Relaxed structures: Fm-3m LiF(100) on R-3m Cs2O(0001)

9 cells of LiF(100) on 5 of Cs2O(0001), with [001] along [1-210]; the film is strained by +4.8% and +0.8% in the plane and −1.5% along its normal. The learned potential PET-MAD placed the film on the substrate, for up to three pairs of terminations. DFT then relaxed up to 6 Å on each side of the interface, with the rest of the substrate held and the rest of the film rigid, and the same atoms of each slab alone.

The interface (30 Cs, 81 F, 81 Li and 15 O atoms), relaxed in r2SCAN+rVV10:
207
Lattice="4.1547 0 0 -2.0773 17.9902 0 0 0 48" pbc="T T F"
Cs 0.005 0.002 6.781
Cs 2.083 3.6 6.781
Cs 0.006 7.198 6.781
Cs 2.083 10.796 6.781
Cs 0.005 14.394 6.781
O -0.001 2.414 8.332
O 2.076 6.012 8.332
O -0.001 9.61 8.332
O 2.076 13.208 8.332
O -0.001 16.806 8.332
Cs 2.085 1.201 9.799
Cs 0.007 4.799 9.799
Cs 2.085 8.397 9.799
Cs 0.007 11.995 9.799
Cs 2.085 15.593 9.799
Cs 0 2.399 13.113
Cs 2.077 5.997 13.113
Cs 0 9.595 13.113
Cs 2.077 13.193 13.113
Cs 0 16.791 13.113
O 2.077 1.199 14.63
O 0 4.797 14.63
O 2.077 8.395 14.63
O 0 11.993 14.63
O 2.077 15.591 14.63
Cs 0 0 16.147
Cs 2.077 3.598 16.147
Cs 0 7.196 16.147
Cs 2.077 10.794 16.147
Cs 0 14.392 16.147
Cs 2.061 1.206 19.399
Cs -0.007 4.795 19.419
Cs 2.061 8.395 19.406
Cs -0.015 11.999 19.416
Cs 2.068 15.583 19.421
O 4.132 0.007 20.874
O 2.076 3.589 20.901
O -0.024 7.208 20.901
O 2.064 10.786 20.879
O -0.011 14.398 20.927
Cs -0.013 2.39 22.413
Cs 2.053 6.001 22.386
Cs -0.01 9.6 22.403
Cs 2.052 13.182 22.412
Cs -0.013 16.814 22.386
F 0.214 0.326 25.543
F 0.215 4.327 25.546
F 2.29 10.322 25.547
F 0.214 12.322 25.549
Li 2.293 0.336 25.612
Li 0.223 2.325 25.629
F 2.29 2.327 25.551
Li 2.292 4.317 25.611
Li 0.207 6.324 25.62
F 2.294 6.326 25.576
F 0.215 8.319 25.555
Li 2.288 8.326 25.613
Li 0.221 10.331 25.622
Li 2.298 12.31 25.622
Li 0.21 14.319 25.614
F 2.293 14.323 25.559
Li -1.869 16.318 25.619
F 0.216 16.316 25.573
Li 0.214 0.325 27.523
F 2.291 0.331 27.531
F 0.214 2.326 27.532
Li 2.293 2.327 27.526
Li 0.214 4.328 27.523
F 2.292 4.322 27.532
F 0.214 6.323 27.536
Li 2.29 6.324 27.529
Li 0.213 8.322 27.524
F 2.291 8.327 27.533
F 0.214 10.323 27.532
Li 2.292 10.319 27.525
Li 0.215 12.323 27.525
F 2.292 12.318 27.532
F 0.214 14.316 27.534
Li 2.29 14.321 27.525
F -1.863 16.32 27.536
Li 0.213 16.318 27.528
F 0.214 0.328 29.483
Li 2.291 0.328 29.49
Li 0.214 2.326 29.491
F 2.291 2.326 29.484
F 0.214 4.324 29.483
Li 2.291 4.324 29.49
Li 0.213 6.324 29.491
F 2.291 6.324 29.484
F 0.214 8.323 29.483
Li 2.291 8.323 29.49
Li 0.214 10.322 29.49
F 2.291 10.322 29.484
F 0.214 12.32 29.484
Li 2.291 12.32 29.49
Li 0.213 14.319 29.49
F 2.291 14.319 29.484
Li -1.864 16.319 29.491
F 0.213 16.319 29.484
Li 0.214 0.327 31.445
F 2.291 0.327 31.445
F 0.214 2.326 31.445
Li 2.291 2.326 31.445
Li 0.214 4.325 31.445
F 2.291 4.325 31.445
F 0.214 6.324 31.445
Li 2.291 6.324 31.445
Li 0.214 8.323 31.445
F 2.291 8.323 31.445
F 0.214 10.322 31.445
Li 2.291 10.322 31.445
Li 0.214 12.321 31.445
F 2.291 12.321 31.445
F 0.214 14.32 31.445
Li 2.291 14.32 31.445
F -1.864 16.319 31.445
Li 0.214 16.319 31.445
F 0.214 0.327 33.399
Li 2.291 0.327 33.399
Li 0.214 2.326 33.399
F 2.291 2.326 33.399
F 0.214 4.325 33.399
Li 2.291 4.325 33.399
Li 0.214 6.324 33.399
F 2.291 6.324 33.399
F 0.214 8.323 33.399
Li 2.291 8.323 33.399
Li 0.214 10.322 33.399
F 2.291 10.322 33.399
F 0.214 12.321 33.399
Li 2.291 12.321 33.399
Li 0.214 14.32 33.399
F 2.291 14.32 33.399
Li -1.864 16.319 33.399
F 0.214 16.319 33.399
Li 0.214 0.327 35.353
F 2.291 0.327 35.353
F 0.214 2.326 35.353
Li 2.291 2.326 35.353
Li 0.214 4.325 35.353
F 2.291 4.325 35.353
F 0.214 6.324 35.353
Li 2.291 6.324 35.353
Li 0.214 8.323 35.353
F 2.291 8.323 35.353
F 0.214 10.322 35.353
Li 2.291 10.322 35.353
Li 0.214 12.321 35.353
F 2.291 12.321 35.353
F 0.214 14.32 35.353
Li 2.291 14.32 35.353
F -1.864 16.319 35.353
Li 0.214 16.319 35.353
F 0.214 0.327 37.308
Li 2.291 0.327 37.308
Li 0.214 2.326 37.308
F 2.291 2.326 37.308
F 0.214 4.325 37.308
Li 2.291 4.325 37.308
Li 0.214 6.324 37.308
F 2.291 6.324 37.308
F 0.214 8.323 37.308
Li 2.291 8.323 37.308
Li 0.214 10.322 37.308
F 2.291 10.322 37.308
F 0.214 12.321 37.308
Li 2.291 12.321 37.308
Li 0.214 14.32 37.308
F 2.291 14.32 37.308
Li -1.864 16.319 37.308
F 0.214 16.319 37.308
Li 0.226 0.333 39.276
F 2.288 0.327 39.265
F 0.211 2.325 39.265
Li 2.304 2.332 39.276
Li 0.226 4.33 39.276
F 2.288 4.324 39.265
F 0.211 6.323 39.265
Li 2.304 6.329 39.276
Li 0.226 8.328 39.276
F 2.289 8.322 39.265
F 0.211 10.321 39.265
Li 2.304 10.327 39.276
Li 0.226 12.326 39.276
F 2.288 12.32 39.265
F 0.211 14.319 39.265
Li 2.304 14.325 39.276
F -1.866 16.318 39.265
Li 0.226 16.324 39.276
Li 2.294 0.327 41.185
Li 0.217 2.326 41.185
Li 2.294 4.325 41.185
Li 0.217 6.324 41.185
Li 2.294 8.323 41.185
Li 0.217 10.322 41.185
Li 2.294 12.32 41.185
Li 0.217 14.319 41.185
Li -1.861 16.318 41.185
F 0.215 0.327 41.264
F 2.292 2.326 41.264
F 0.215 4.325 41.264
F 2.292 6.324 41.264
F 0.215 8.323 41.264
F 2.292 10.322 41.264
F 0.215 12.321 41.264
F 2.292 14.32 41.264
F 0.215 16.319 41.264

The strained slab of Fm-3m LiF(100) alone (81 F and 81 Li atoms), relaxed in r2SCAN+rVV10:
162
Lattice="4.1547 0 0 -2.0773 17.9902 0 0 0 28.8" pbc="T T F"
F 2.284 10.322 6.55
F 0.207 12.32 6.549
F 2.287 14.32 6.55
F 0.209 16.318 6.55
F 0.206 0.327 6.55
Li 2.293 0.326 6.609
Li 0.214 2.325 6.611
F 2.284 2.326 6.55
F 0.207 4.324 6.55
Li 2.29 4.321 6.61
Li 0.205 6.322 6.609
F 2.287 6.324 6.55
F 0.208 8.322 6.55
Li 2.286 8.319 6.609
Li 0.213 10.321 6.609
Li 2.289 12.316 6.609
Li 0.206 14.32 6.609
Li -1.87 16.316 6.609
Li 0.205 0.324 8.52
F 2.287 0.327 8.533
F 0.208 2.326 8.534
Li 2.286 2.324 8.523
Li 0.206 4.324 8.521
F 2.286 4.325 8.533
F 0.209 6.324 8.533
Li 2.282 6.323 8.519
Li 0.207 8.321 8.521
F 2.286 8.323 8.533
F 0.207 10.322 8.533
Li 2.288 10.32 8.52
Li 0.209 12.32 8.52
F 2.285 12.321 8.533
F 0.209 14.319 8.533
Li 2.284 14.317 8.518
F -1.87 16.319 8.533
Li 0.209 16.318 8.522
F 0.208 0.327 10.488
Li 2.283 0.327 10.489
Li 0.206 2.325 10.489
F 2.285 2.326 10.488
F 0.208 4.325 10.488
Li 2.285 4.325 10.489
Li 0.208 6.323 10.489
F 2.285 6.324 10.488
F 0.208 8.323 10.488
Li 2.285 8.322 10.489
Li 0.21 10.322 10.489
F 2.284 10.322 10.488
F 0.208 12.321 10.488
Li 2.284 12.32 10.488
Li 0.209 14.319 10.488
F 2.284 14.32 10.488
Li -1.869 16.317 10.49
F 0.207 16.319 10.488
Li 0.207 0.328 12.446
F 2.284 0.328 12.446
F 0.207 2.327 12.446
Li 2.284 2.327 12.446
Li 0.207 4.326 12.446
F 2.284 4.326 12.446
F 0.207 6.325 12.446
Li 2.284 6.325 12.446
Li 0.207 8.324 12.446
F 2.284 8.324 12.446
F 0.207 10.322 12.446
Li 2.284 10.322 12.446
Li 0.207 12.321 12.446
F 2.284 12.321 12.446
F 0.207 14.32 12.446
Li 2.284 14.32 12.446
F -1.871 16.319 12.446
Li 0.207 16.319 12.446
F 0.207 0.328 14.4
Li 2.284 0.328 14.4
Li 0.207 2.327 14.4
F 2.284 2.327 14.4
F 0.207 4.326 14.4
Li 2.284 4.326 14.4
Li 0.207 6.325 14.4
F 2.284 6.325 14.4
F 0.207 8.324 14.4
Li 2.284 8.324 14.4
Li 0.207 10.322 14.4
F 2.284 10.322 14.4
F 0.207 12.321 14.4
Li 2.284 12.321 14.4
Li 0.207 14.32 14.4
F 2.284 14.32 14.4
Li -1.871 16.319 14.4
F 0.207 16.319 14.4
Li 0.207 0.328 16.355
F 2.284 0.328 16.355
F 0.207 2.327 16.355
Li 2.284 2.327 16.355
Li 0.207 4.326 16.355
F 2.284 4.326 16.355
F 0.207 6.325 16.355
Li 2.284 6.325 16.355
Li 0.207 8.324 16.355
F 2.284 8.324 16.355
F 0.207 10.322 16.355
Li 2.284 10.322 16.355
Li 0.207 12.321 16.355
F 2.284 12.321 16.355
F 0.207 14.32 16.355
Li 2.284 14.32 16.355
F -1.871 16.319 16.355
Li 0.207 16.319 16.355
F 0.207 0.328 18.309
Li 2.284 0.328 18.309
Li 0.207 2.327 18.309
F 2.284 2.327 18.309
F 0.207 4.326 18.309
Li 2.284 4.326 18.309
Li 0.207 6.325 18.309
F 2.284 6.325 18.309
F 0.207 8.324 18.309
Li 2.284 8.324 18.309
Li 0.207 10.322 18.309
F 2.284 10.322 18.309
F 0.207 12.321 18.309
Li 2.284 12.321 18.309
Li 0.207 14.32 18.309
F 2.284 14.32 18.309
Li -1.871 16.319 18.309
F 0.207 16.319 18.309
Li 0.219 0.333 20.277
F 2.282 0.327 20.266
F 0.204 2.326 20.266
Li 2.297 2.332 20.277
Li 0.219 4.331 20.277
F 2.282 4.325 20.266
F 0.204 6.324 20.266
Li 2.297 6.33 20.277
Li 0.219 8.329 20.277
F 2.282 8.323 20.266
F 0.204 10.322 20.266
Li 2.297 10.328 20.277
Li 0.219 12.327 20.277
F 2.282 12.321 20.266
F 0.204 14.32 20.266
Li 2.297 14.325 20.277
F -1.873 16.319 20.266
Li 0.219 16.325 20.277
Li 2.287 0.328 22.186
Li 0.21 2.327 22.186
Li 2.287 4.325 22.186
Li 0.21 6.324 22.186
Li 2.287 8.323 22.186
Li 0.21 10.322 22.186
Li 2.287 12.321 22.186
Li 0.21 14.32 22.186
Li -1.868 16.319 22.186
F 0.208 0.328 22.265
F 2.286 2.327 22.265
F 0.208 4.326 22.265
F 2.286 6.325 22.265
F 0.208 8.324 22.265
F 2.286 10.322 22.265
F 0.208 12.322 22.265
F 2.286 14.32 22.265
F 0.208 16.319 22.265
